Relaxed structures from a DFT study of these cases:
- Mo(C6H6)2 adsorbed on a full inhibitor layer of acetic acid (bound by AcOH → C2H3O* + O* + ½ H2; 3.9 per nm²) on bare Mo(110)
- the reaction Mo(C6H6)2 → C12H11Mo* + H* (by C-H scission) at a full inhibitor layer of acetic acid (bound by AcOH → C2H3O* + O* + ½ H2; 3.9 per nm²) on bare Mo(110)
- Mo(C6H6)2 adsorbed on a full inhibitor layer of acetic acid (bound by AcOH → C2H3O* + O* + ½ H2; 3.9 per nm²), less one molecule per cell, on bare Mo(110)
- the reaction Mo(C6H6)2 → C12H11Mo* + H* (by C-H scission) at a full inhibitor layer of acetic acid (bound by AcOH → C2H3O* + O* + ½ H2; 3.9 per nm²), less one molecule per cell, on bare Mo(110)

They can include metastable forms and reference structures, such as a clean host or a free molecule. Learned potentials proposed many of the starting structures, and made any amorphous part.

A slab (C22H27Mo89O10), relaxed in r2SCAN+rVV10 with the first 44 atoms held:
148
Lattice="12.9631 0 0 -6.1003 11.8623 0 0 0 27.5" pbc="T T F"
Mo 6.482 0 6
Mo 9.15 0.539 6
Mo 11.819 1.078 6
Mo 1.525 1.618 6
Mo 4.194 2.157 6
Mo 6.863 2.696 6
Mo 9.532 3.235 6
Mo -0.762 3.774 6
Mo 1.906 4.314 6
Mo 4.575 4.853 6
Mo 7.244 5.392 6
Mo -3.05 5.931 6
Mo -0.381 6.47 6
Mo 2.288 7.01 6
Mo 4.957 7.549 6
Mo 7.625 8.088 6
Mo -2.669 8.627 6
Mo 0 9.166 6
Mo 2.669 9.706 6
Mo 5.338 10.245 6
Mo -4.957 10.784 6
Mo -2.288 11.323 6
Mo 0 0 8.223
Mo 2.669 0.539 8.223
Mo 5.338 1.078 8.223
Mo 8.007 1.618 8.223
Mo 10.676 2.157 8.223
Mo 0.381 2.696 8.223
Mo 3.05 3.235 8.223
Mo 5.719 3.774 8.223
Mo 8.388 4.314 8.223
Mo -1.906 4.853 8.223
Mo 0.763 5.392 8.223
Mo 3.431 5.931 8.223
Mo 6.1 6.47 8.223
Mo 8.769 7.01 8.223
Mo -1.525 7.549 8.223
Mo 1.144 8.088 8.223
Mo 3.813 8.627 8.223
Mo 6.482 9.166 8.223
Mo -3.813 9.706 8.223
Mo -1.144 10.245 8.223
Mo 1.525 10.784 8.223
Mo 4.194 11.323 8.223
Mo 1.89 4.324 10.437
Mo 9.9 5.91 10.42
Mo 2.311 7.025 10.448
Mo 0.021 9.157 10.362
Mo 5.344 10.263 10.427
Mo 0.387 11.829 10.421
Mo 9.161 0.555 10.5
Mo 11.836 1.064 10.47
Mo 1.533 1.62 10.466
Mo 4.175 2.164 10.473
Mo 6.854 2.712 10.471
Mo 9.519 3.246 10.516
Mo -0.754 3.745 10.454
Mo 4.604 4.859 10.457
Mo 7.264 5.412 10.471
Mo -0.388 6.465 10.46
Mo 4.974 7.55 10.493
Mo 7.611 8.098 10.488
Mo -2.653 8.627 10.48
Mo 2.681 9.712 10.452
Mo -4.91 10.785 10.455
Mo -2.281 11.341 10.484
Mo 12.923 0.053 12.589
Mo 3.077 3.275 12.615
Mo 5.719 3.82 12.603
Mo 0.763 5.425 12.563
Mo -1.505 7.628 12.591
Mo 1.13 8.086 12.622
Mo 3.923 8.718 12.601
Mo -1.125 10.269 12.645
Mo 1.449 10.715 12.563
Mo 2.646 0.588 12.747
Mo 5.395 1.093 12.667
Mo 7.928 1.558 12.699
Mo 10.629 2.224 12.686
Mo 0.23 2.775 12.697
Mo 8.379 4.301 12.724
Mo -1.846 4.894 12.66
Mo 3.373 5.908 12.682
Mo 8.891 6.991 12.723
Mo 6.603 9.218 12.655
Mo -3.9 9.77 12.677
Mo 4.166 11.269 12.704
Mo 6.043 6.485 12.765
O 1.816 6.62 13.83
O 4.42 7.168 13.822
O 2.561 11.835 13.822
O 9.059 2.742 13.888
O -0.26 4.359 13.905
O 11.441 0.533 14.17
C -0.54 1.508 14.229
C 4.578 2.385 14.15
O 9.554 5.439 14.214
C -2.414 6.421 14.176
C 8.051 8.263 14.227
O 3.218 2.044 14.289
O 6.694 7.904 14.256
C -2.09 11.036 14.325
O -3.459 11.051 14.341
H 1.898 9.509 15.039
H 5.988 3.693 15.173
C 5.117 3.056 15.391
H 5.186 9.682 15.394
C -1.794 6.659 15.523
H -1.177 7.563 15.515
C -0.052 1.747 15.626
H 0.773 2.46 15.63
C 8.49 8.623 15.62
H -3.418 8.879 15.659
C -1.545 11.368 15.684
H -0.475 11.564 15.656
H -1.148 5.81 15.77
H 4.344 3.673 15.861
H 7.91 9.467 16.005
H 4.022 0.364 16.106
H 0.299 0.806 16.065
H 5.465 2.304 16.11
C 1.705 9.476 16.113
H -0.865 2.147 16.242
H 1.609 7.315 16.166
H -2.561 6.76 16.294
H 5.078 7.37 16.278
H 8.303 7.764 16.277
H -1.717 10.512 16.35
H 1.838 11.625 16.344
C 5.14 9.521 16.467
C 1.544 8.223 16.755
C 1.67 10.683 16.855
H 5.101 11.633 16.94
C 5.079 8.199 16.974
C 5.098 10.629 17.347
Mo 3.265 9.35 17.728
C 1.354 8.177 18.159
C 1.467 10.635 18.258
C 4.979 7.987 18.372
H 1.26 7.223 18.663
C 4.995 10.417 18.746
H 4.907 6.98 18.764
H 1.463 11.549 18.839
C 1.315 9.382 18.908
C 4.938 9.095 19.258
H 4.935 11.263 19.42
H 1.19 9.345 19.983
H 4.836 8.932 20.324

A slab (C10H15Mo88O10), relaxed in r2SCAN+rVV10 with the first 44 atoms held:
123
Lattice="12.9631 0 0 -6.1003 11.8623 0 0 0 25" pbc="T T F"
Mo 6.482 0 6
Mo 9.15 0.539 6
Mo 11.819 1.078 6
Mo 1.525 1.618 6
Mo 4.194 2.157 6
Mo 6.863 2.696 6
Mo 9.532 3.235 6
Mo -0.762 3.774 6
Mo 1.906 4.314 6
Mo 4.575 4.853 6
Mo 7.244 5.392 6
Mo -3.05 5.931 6
Mo -0.381 6.47 6
Mo 2.288 7.01 6
Mo 4.957 7.549 6
Mo 7.625 8.088 6
Mo -2.669 8.627 6
Mo 0 9.166 6
Mo 2.669 9.706 6
Mo 5.338 10.245 6
Mo -4.957 10.784 6
Mo -2.288 11.323 6
Mo 0 0 8.223
Mo 2.669 0.539 8.223
Mo 5.338 1.078 8.223
Mo 8.007 1.618 8.223
Mo 10.676 2.157 8.223
Mo 0.381 2.696 8.223
Mo 3.05 3.235 8.223
Mo 5.719 3.774 8.223
Mo 8.388 4.314 8.223
Mo -1.906 4.853 8.223
Mo 0.763 5.392 8.223
Mo 3.431 5.931 8.223
Mo 6.1 6.47 8.223
Mo 8.769 7.01 8.223
Mo -1.525 7.549 8.223
Mo 1.144 8.088 8.223
Mo 3.813 8.627 8.223
Mo 6.482 9.166 8.223
Mo -3.813 9.706 8.223
Mo -1.144 10.245 8.223
Mo 1.525 10.784 8.223
Mo 4.194 11.323 8.223
Mo 1.889 4.322 10.435
Mo 9.901 5.913 10.418
Mo 2.311 7.024 10.448
Mo 0.024 9.157 10.363
Mo 5.343 10.263 10.428
Mo 0.389 11.827 10.421
Mo 9.159 0.552 10.499
Mo 11.837 1.064 10.471
Mo 1.533 1.62 10.464
Mo 4.175 2.163 10.472
Mo 6.854 2.712 10.47
Mo 9.518 3.248 10.511
Mo -0.755 3.745 10.453
Mo 4.605 4.859 10.456
Mo 7.262 5.415 10.474
Mo -0.388 6.465 10.46
Mo 4.974 7.552 10.496
Mo 7.61 8.101 10.49
Mo -2.654 8.628 10.483
Mo 2.681 9.71 10.455
Mo -4.91 10.785 10.455
Mo -2.281 11.341 10.485
Mo 12.929 0.055 12.59
Mo 3.076 3.27 12.612
Mo 5.721 3.82 12.601
Mo 0.759 5.423 12.562
Mo -1.506 7.625 12.595
Mo 1.13 8.083 12.626
Mo 3.914 8.714 12.608
Mo -1.116 10.264 12.642
Mo 1.456 10.708 12.574
Mo 2.648 0.584 12.748
Mo 5.397 1.09 12.663
Mo 7.928 1.557 12.695
Mo 10.628 2.229 12.678
Mo 0.233 2.773 12.7
Mo 8.379 4.306 12.718
Mo -1.85 4.897 12.654
Mo 3.371 5.901 12.677
Mo 8.884 6.996 12.727
Mo 6.602 9.225 12.661
Mo -3.897 9.773 12.68
Mo 4.167 11.265 12.701
Mo 6.041 6.493 12.771
O 1.818 6.616 13.816
O 4.416 7.161 13.809
O 2.562 11.843 13.808
O 9.058 2.748 13.876
O -0.266 4.356 13.898
O 11.429 0.546 14.138
C 4.581 2.38 14.144
C -0.555 1.517 14.232
O 9.55 5.441 14.207
C -2.421 6.424 14.177
C 8.028 8.254 14.234
O 3.222 2.039 14.286
O 6.668 7.922 14.263
C -2.056 11.026 14.33
O -3.425 11.053 14.348
H 5.99 3.707 15.143
C 5.125 3.064 15.373
C -1.805 6.657 15.525
H -1.174 7.551 15.516
C -0.112 1.748 15.642
C 8.464 8.624 15.625
H 0.725 2.446 15.677
H -3.448 8.896 15.669
C -1.492 11.333 15.687
H -0.411 11.468 15.664
H 4.355 3.679 15.848
H -1.173 5.8 15.778
H 7.867 9.459 16.003
H 4.124 0.358 16.108
H 0.197 0.801 16.096
H 5.492 2.323 16.092
H -0.941 2.16 16.227
H -2.573 6.77 16.292
H 8.287 7.764 16.282
H -1.724 10.492 16.353

A slab (C22H27Mo89O10, net moment 0.4 μB), relaxed in r2SCAN+rVV10 with the first 44 atoms held:
148
Lattice="12.9631 0 0 -6.1003 11.8623 0 0 0 27.5" pbc="T T F"
Mo 6.482 0 6
Mo 9.15 0.539 6
Mo 11.819 1.078 6
Mo 1.525 1.618 6
Mo 4.194 2.157 6
Mo 6.863 2.696 6
Mo 9.532 3.235 6
Mo -0.762 3.774 6
Mo 1.906 4.314 6
Mo 4.575 4.853 6
Mo 7.244 5.392 6
Mo -3.05 5.931 6
Mo -0.381 6.47 6
Mo 2.288 7.01 6
Mo 4.957 7.549 6
Mo 7.625 8.088 6
Mo -2.669 8.627 6
Mo 0 9.166 6
Mo 2.669 9.706 6
Mo 5.338 10.245 6
Mo -4.957 10.784 6
Mo -2.288 11.323 6
Mo 0 0 8.223
Mo 2.669 0.539 8.223
Mo 5.338 1.078 8.223
Mo 8.007 1.618 8.223
Mo 10.676 2.157 8.223
Mo 0.381 2.696 8.223
Mo 3.05 3.235 8.223
Mo 5.719 3.774 8.223
Mo 8.388 4.314 8.223
Mo -1.906 4.853 8.223
Mo 0.763 5.392 8.223
Mo 3.431 5.931 8.223
Mo 6.1 6.47 8.223
Mo 8.769 7.01 8.223
Mo -1.525 7.549 8.223
Mo 1.144 8.088 8.223
Mo 3.813 8.627 8.223
Mo 6.482 9.166 8.223
Mo -3.813 9.706 8.223
Mo -1.144 10.245 8.223
Mo 1.525 10.784 8.223
Mo 4.194 11.323 8.223
Mo 1.892 4.321 10.438
Mo 9.901 5.911 10.42
Mo 2.311 7.024 10.444
Mo 0.021 9.157 10.362
Mo 5.344 10.264 10.429
Mo 0.389 11.826 10.418
Mo 9.161 0.556 10.499
Mo 11.837 1.066 10.472
Mo 1.535 1.621 10.468
Mo 4.175 2.164 10.472
Mo 6.855 2.711 10.467
Mo 9.52 3.248 10.513
Mo -0.755 3.746 10.455
Mo 4.605 4.858 10.457
Mo 7.264 5.414 10.472
Mo -0.389 6.463 10.459
Mo 4.975 7.552 10.491
Mo 7.612 8.102 10.49
Mo -2.655 8.627 10.484
Mo 2.679 9.712 10.452
Mo -4.91 10.786 10.458
Mo -2.282 11.34 10.485
Mo 12.924 0.058 12.596
Mo 3.087 3.272 12.625
Mo 5.722 3.82 12.599
Mo 0.762 5.425 12.557
Mo -1.506 7.624 12.595
Mo 1.133 8.086 12.618
Mo 3.914 8.715 12.598
Mo -1.118 10.261 12.646
Mo 1.453 10.707 12.57
Mo 5.396 1.083 12.656
Mo 7.928 1.555 12.695
Mo 10.629 2.23 12.687
Mo 0.239 2.781 12.699
Mo 8.376 4.303 12.718
Mo -1.844 4.895 12.666
Mo 3.375 5.902 12.674
Mo 8.884 6.995 12.731
Mo 6.6 9.226 12.661
Mo -3.902 9.776 12.684
Mo 4.164 11.263 12.702
Mo 2.644 0.59 12.755
Mo 6.041 6.492 12.762
O 1.819 6.62 13.821
O 4.413 7.167 13.815
O 2.559 11.838 13.812
O 9.054 2.746 13.882
O -0.254 4.364 13.912
O 11.414 0.569 14.138
C -0.546 1.521 14.23
C 4.597 2.357 14.151
O 9.545 5.435 14.208
C -2.426 6.422 14.183
C 8.032 8.258 14.235
O 3.23 2.046 14.308
O 6.671 7.917 14.263
C -2.072 11.014 14.332
O -3.44 11.056 14.353
H 6.115 3.517 15.178
C 5.181 2.979 15.394
H 2.212 4.662 15.526
C -1.828 6.65 15.54
H -1.206 7.549 15.544
C -0.106 1.75 15.643
C 8.456 8.625 15.631
H 0.763 2.407 15.672
H -3.456 8.896 15.682
C -1.509 11.299 15.696
H -0.425 11.41 15.676
H -1.194 5.794 15.797
H 5.56 5.927 15.774
H 4.477 3.675 15.859
H 1.327 6.911 16.031
H 7.858 9.462 16.005
H 4.125 0.335 16.115
H 0.155 0.795 16.112
H 5.443 2.199 16.121
H 4.542 8.145 16.113
H -0.916 2.214 16.216
H -2.609 6.752 16.297
H 8.273 7.764 16.287
H -1.767 10.462 16.357
C 2.027 4.94 16.558
C 1.507 6.225 16.848
C 5.369 6.268 16.783
C 4.786 7.543 16.978
H 2.747 3.068 17.383
C 2.329 4.042 17.61
H 6.104 4.463 17.738
C 5.67 5.443 17.894
Mo 3.455 5.995 18.005
C 1.276 6.607 18.193
C 4.501 7.994 18.291
H 0.899 7.598 18.416
H 4.035 8.959 18.441
C 2.106 4.425 18.957
C 1.576 5.708 19.249
C 5.385 5.892 19.208
C 4.8 7.169 19.407
H 2.36 3.748 19.763
H 5.599 5.256 20.058
H 1.426 6.011 20.278
H 4.565 7.506 20.408

A slab (C10H15Mo88O10), relaxed in r2SCAN+rVV10 with the first 44 atoms held:
123
Lattice="12.9631 0 0 -6.1003 11.8623 0 0 0 25" pbc="T T F"
Mo 6.482 0 6
Mo 9.15 0.539 6
Mo 11.819 1.078 6
Mo 1.525 1.618 6
Mo 4.194 2.157 6
Mo 6.863 2.696 6
Mo 9.532 3.235 6
Mo -0.762 3.774 6
Mo 1.906 4.314 6
Mo 4.575 4.853 6
Mo 7.244 5.392 6
Mo -3.05 5.931 6
Mo -0.381 6.47 6
Mo 2.288 7.01 6
Mo 4.957 7.549 6
Mo 7.625 8.088 6
Mo -2.669 8.627 6
Mo 0 9.166 6
Mo 2.669 9.706 6
Mo 5.338 10.245 6
Mo -4.957 10.784 6
Mo -2.288 11.323 6
Mo 0 0 8.223
Mo 2.669 0.539 8.223
Mo 5.338 1.078 8.223
Mo 8.007 1.618 8.223
Mo 10.676 2.157 8.223
Mo 0.381 2.696 8.223
Mo 3.05 3.235 8.223
Mo 5.719 3.774 8.223
Mo 8.388 4.314 8.223
Mo -1.906 4.853 8.223
Mo 0.763 5.392 8.223
Mo 3.431 5.931 8.223
Mo 6.1 6.47 8.223
Mo 8.769 7.01 8.223
Mo -1.525 7.549 8.223
Mo 1.144 8.088 8.223
Mo 3.813 8.627 8.223
Mo 6.482 9.166 8.223
Mo -3.813 9.706 8.223
Mo -1.144 10.245 8.223
Mo 1.525 10.784 8.223
Mo 4.194 11.323 8.223
Mo 1.89 4.323 10.436
Mo 9.901 5.912 10.418
Mo 2.311 7.024 10.449
Mo 0.023 9.157 10.363
Mo 5.343 10.263 10.429
Mo 0.388 11.828 10.421
Mo 9.16 0.554 10.5
Mo 11.837 1.065 10.471
Mo 1.533 1.62 10.463
Mo 4.176 2.164 10.472
Mo 6.855 2.712 10.469
Mo 9.519 3.249 10.512
Mo -0.754 3.746 10.453
Mo 4.605 4.859 10.457
Mo 7.262 5.414 10.472
Mo -0.387 6.465 10.461
Mo 4.974 7.551 10.496
Mo 7.611 8.1 10.49
Mo -2.653 8.627 10.482
Mo 2.68 9.71 10.454
Mo -4.911 10.784 10.455
Mo -2.281 11.341 10.483
Mo 12.925 0.056 12.592
Mo 3.079 3.271 12.615
Mo 5.719 3.821 12.6
Mo 0.762 5.424 12.565
Mo -1.506 7.625 12.594
Mo 1.132 8.084 12.627
Mo 3.916 8.712 12.609
Mo -1.118 10.265 12.641
Mo 1.453 10.709 12.568
Mo 2.642 0.587 12.743
Mo 5.394 1.091 12.666
Mo 7.926 1.556 12.695
Mo 10.629 2.228 12.683
Mo 0.239 2.775 12.696
Mo 8.378 4.304 12.717
Mo -1.847 4.894 12.655
Mo 3.375 5.902 12.679
Mo 8.885 6.994 12.725
Mo 6.603 9.224 12.661
Mo -3.898 9.776 12.68
Mo 4.165 11.263 12.7
Mo 6.043 6.489 12.771
O 1.824 6.615 13.818
O 4.422 7.163 13.812
O 2.562 11.84 13.806
O 9.057 2.746 13.875
O -0.266 4.356 13.898
O 11.418 0.568 14.131
C -0.546 1.521 14.23
C 4.581 2.381 14.153
O 9.552 5.439 14.203
C -2.418 6.422 14.177
C 8.04 8.26 14.231
O 3.223 2.035 14.284
O 6.683 7.913 14.259
C -2.069 11.019 14.329
O -3.436 11.058 14.345
H 6.011 3.651 15.189
C 5.108 3.057 15.394
C -1.804 6.651 15.526
H -1.174 7.545 15.52
C -0.11 1.75 15.642
C 8.471 8.627 15.624
H 0.757 2.411 15.677
H -3.44 8.897 15.668
C -1.508 11.314 15.69
H -0.425 11.424 15.67
H 4.35 3.711 15.835
H -1.172 5.794 15.778
H 7.876 9.463 16.003
H 4.126 0.35 16.106
H 0.152 0.796 16.111
H 5.406 2.305 16.135
H -0.925 2.207 16.212
H -2.574 6.761 16.292
H 8.294 7.767 16.28
H -1.763 10.481 16.357
